Relaxed crystal structures

CaMgB2O5 (P21/c), relaxed in r2SCAN:
{"group": "P2_1/c", "cell": {"a": 12.314, "b": 11.057, "c": 5.485, "beta": 101.57}, "sites": [["Ca", "4e", 0.0904, 0.127, 0.1541], ["Ca", "4e", 0.4067, 0.6185, 0.3708], ["Mg", "4e", 0.2376, 0.6277, 0.748], ["Mg", "4e", 0.2638, 0.1275, 0.7539], ["B", "4e", 0.011, 0.6199, 0.8525], ["B", "4e", 0.174, 0.6246, 0.2019], ["B", "4e", 0.3271, 0.1171, 0.2894], ["B", "4e", 0.4909, 0.1243, 0.6267], ["O", "4e", 0.0582, 0.6287, 0.1098], ["O", "4e", 0.07, 0.5827, 0.6836], ["O", "4e", 0.0957, 0.1578, 0.7143], ["O", "4e", 0.2186, 0.6984, 0.394], ["O", "4e", 0.2394, 0.5495, 0.0966], ["O", "4e", 0.2689, 0.1964, 0.4038], ["O", "4e", 0.2741, 0.0442, 0.1017], ["O", "4e", 0.4044, 0.6684, 0.8157], ["O", "4e", 0.4328, 0.094, 0.8032], ["O", "4e", 0.4428, 0.1106, 0.37]]}

Ca2Ga2GeO7 (P-421m), relaxed in r2SCAN:
{"group": "P-42_1m", "cell": {"a": 7.835, "c": 5.234}, "sites": [["Ca", "4e", 0.3448, 0.1552, 0.517], ["Ge", "2a", 0, 0, 0], ["Ga", "4e", 0.143, 0.357, 0.9769], ["O", "2c", 0.5, 0, 0.197], ["O", "4e", 0.1434, 0.3566, 0.3172], ["O", "8f", 0.0974, 0.1524, 0.8043]]}
